Relaxed point defects in Ni7PdSi8 (P-1)

Each is one defect in a periodic cell, named by the atoms that it adds and removes. Nearby atoms may have rearranged, and its site needn't be the most stable one. Unless it was free, the lattice is the bulk crystal's, which may come from another functional.

Cr in place of one Ni atom (CrNi27Pd4Si32, net moment 2 μB), relaxed in r2SCAN:
64
Lattice="-4.1295 3.8364 6.7276 4.1574 -3.8354 6.72 7.0191 7.6162 -0.0012" pbc="T T T"
Si 3.67 4.834 0.841
Si 0.275 0.943 0.882
Ni 0.963 2.561 2.528
Si 3.223 2.806 2.537
Ni 4.461 6.431 2.55
Ni 2.231 4.966 2.593
Si 6.738 6.667 2.569
Ni 5.715 8.761 2.553
Ni 1.325 -1.178 4.176
Si 4.757 0.41 4.174
Si 0.312 0.998 4.229
Ni 2.559 1.22 4.203
Ni 4.832 2.651 4.235
Si 0.645 4.18 4.174
Si 8.303 4.157 4.181
Si 3.828 4.749 4.169
Ni 6.106 5.005 4.169
Si 4.142 8.052 4.167
Si 2.78 -0.433 5.816
Ni 6.393 1.147 5.809
Si 6.429 3.443 5.84
Ni 2.157 4.97 5.844
Si 2.108 7.217 5.807
Pd 5.128 -1.257 5.879
Ni 0.936 2.643 5.864
Ni 8.615 2.603 5.854
Si 3.223 2.886 5.872
Si -1.281 3.469 5.883
Ni 9.852 4.915 5.852
Pd 4.47 6.407 5.9
Si 6.827 6.608 5.885
Ni 5.721 8.814 5.858
Ni 1.311 -1.2 7.598
Si 4.917 0.35 7.639
Si 0.205 1.02 7.568
Pd 2.553 1.172 7.568
Ni -2.801 2.695 7.578
Cr 4.913 2.66 7.589
Si 0.669 4.194 7.568
Si 8.353 4.151 7.565
Si 3.779 4.738 7.605
Ni -1.549 5.021 7.587
Ni 6.136 4.986 7.58
Ni 0.665 6.458 7.589
Si 4.267 8.05 7.632
Pd 1.909 8.85 7.56
Ni 4.462 6.4 9.233
Si 6.723 6.614 9.236
Si 2.915 -0.451 9.293
Ni 0.931 2.641 9.272
Si 3.194 2.887 9.268
Si 6.455 3.445 9.292
Si -1.269 3.469 9.258
Ni 2.177 4.99 9.281
Si 2.244 7.215 9.295
Ni 5.719 8.805 9.278
Ni 4.84 2.632 10.823
Ni 1.344 -1.156 10.901
Si 0.327 0.942 10.859
Ni 2.604 1.183 10.899
Si 3.841 4.815 10.91
Ni 6.094 5.04 10.936
Si 3.353 2.814 12.569
Si 6.783 6.674 12.564

Cr in place of one Pd atom (CrNi28Pd3Si32, net moment 1.8 μB), relaxed in r2SCAN:
64
Lattice="-4.1295 3.8364 6.7276 4.1574 -3.8354 6.72 7.0191 7.6162 -0.0012" pbc="T T T"
Si 3.696 4.835 0.839
Si 0.274 0.946 0.88
Ni 0.962 2.592 2.53
Si 3.221 2.817 2.512
Ni 5.702 8.768 2.538
Ni 2.201 4.99 2.553
Ni 4.439 6.444 2.606
Si 6.73 6.67 2.582
Si 4.769 0.407 4.144
Ni 1.326 -1.179 4.183
Si 0.318 1.003 4.203
Ni 2.571 1.216 4.182
Ni 4.831 2.648 4.186
Si 0.656 4.203 4.202
Si 8.3 4.152 4.168
Si 3.82 4.76 4.16
Ni 6.106 4.984 4.154
Si 4.133 8.029 4.239
Si 2.774 -0.416 5.82
Ni 6.358 1.181 5.842
Si 3.245 2.841 5.844
Si 2.278 7.224 5.835
Ni 5.752 8.785 5.848
Pd 5.122 -1.232 5.876
Ni 0.948 2.627 5.866
Ni 8.58 2.617 5.863
Si -1.284 3.452 5.877
Si 6.363 3.467 5.875
Ni 2.22 4.935 5.876
Ni 9.84 4.925 5.869
Cr 4.485 6.35 5.875
Si 6.787 6.591 5.877
Si 4.246 8.015 7.536
Ni 1.323 -1.192 7.574
Si 4.907 0.397 7.629
Si 0.214 1.001 7.57
Pd 2.565 1.207 7.589
Ni -2.814 2.688 7.575
Ni 4.854 2.665 7.571
Si 8.313 4.149 7.59
Si 0.672 4.189 7.567
Si 3.809 4.767 7.598
Ni -1.554 5.015 7.584
Ni 6.109 4.98 7.6
Ni 0.687 6.461 7.584
Pd 1.901 8.873 7.581
Si -1.264 3.443 9.243
Ni 4.48 6.414 9.194
Si 6.74 6.61 9.223
Si 2.906 -0.45 9.31
Ni 0.945 2.621 9.268
Si 3.244 2.88 9.3
Si 6.397 3.437 9.263
Ni 2.214 4.968 9.266
Si 2.274 7.208 9.284
Ni 5.709 8.784 9.264
Ni 1.318 -1.169 10.91
Si 0.312 0.946 10.872
Ni 2.604 1.189 10.9
Ni 4.865 2.659 10.921
Si 3.836 4.841 10.927
Ni 6.076 5.043 10.916
Si 3.342 2.804 12.605
Si 6.752 6.67 12.566

Cr in place of one Si atom (CrNi28Pd4Si31, net moment 4.2 μB), relaxed in r2SCAN:
64
Lattice="-4.1295 3.8364 6.7276 4.1574 -3.8354 6.72 7.0191 7.6162 -0.0012" pbc="T T T"
Si 3.694 4.839 0.835
Si 0.25 0.959 0.889
Ni 0.967 2.587 2.54
Si 3.221 2.801 2.495
Ni 4.422 6.436 2.549
Ni 2.193 4.973 2.561
Si 6.698 6.673 2.606
Ni 5.737 8.767 2.596
Ni 1.474 -1.145 3.942
Ni 6.039 4.938 4.043
Si 4.773 0.406 4.153
Si 0.342 0.935 4.244
Ni 2.592 1.231 4.175
Ni 4.817 2.64 4.177
Si 0.657 4.19 4.214
Si 8.267 4.213 4.169
Si 3.797 4.741 4.155
Si 4.147 8.048 4.183
Si 2.701 -0.415 5.815
Ni -1.287 1.211 5.828
Si 3.241 2.847 5.844
Si 2.165 7.223 5.824
Pd 5.091 -1.223 5.884
Ni 6.35 1.216 5.852
Ni 0.942 2.616 5.864
Ni 8.57 2.639 5.861
Si -1.297 3.447 5.878
Si 6.336 3.551 5.877
Ni 2.181 4.941 5.873
Ni 9.789 4.947 5.872
Pd 4.483 6.391 5.876
Cr 7.079 6.403 5.874
Si 0.219 0.911 7.512
Si 0.676 4.182 7.549
Ni -1.562 5.033 7.545
Si 4.897 0.401 7.631
Pd 2.571 1.22 7.583
Ni -2.82 2.706 7.608
Ni 4.841 2.66 7.58
Si 8.28 4.199 7.589
Si 3.787 4.75 7.604
Ni 0.681 6.453 7.567
Si 4.306 8.035 7.591
Pd 1.921 8.857 7.57
Ni 6.044 4.943 7.711
Ni 1.452 -1.179 7.832
Si -1.184 3.486 9.174
Si 6.708 6.626 9.218
Ni 5.757 8.785 9.233
Ni 0.951 2.618 9.259
Si 3.236 2.863 9.309
Si 6.386 3.397 9.294
Ni 2.204 4.95 9.256
Ni 4.464 6.409 9.252
Si 2.27 7.17 9.251
Si 2.969 -0.414 9.356
Ni 1.313 -1.146 10.883
Si 0.298 0.963 10.881
Ni 2.595 1.201 10.934
Ni 4.838 2.636 10.922
Si 3.819 4.834 10.941
Ni 6.079 5.029 10.923
Si 3.311 2.843 12.606
Si 6.746 6.685 12.567
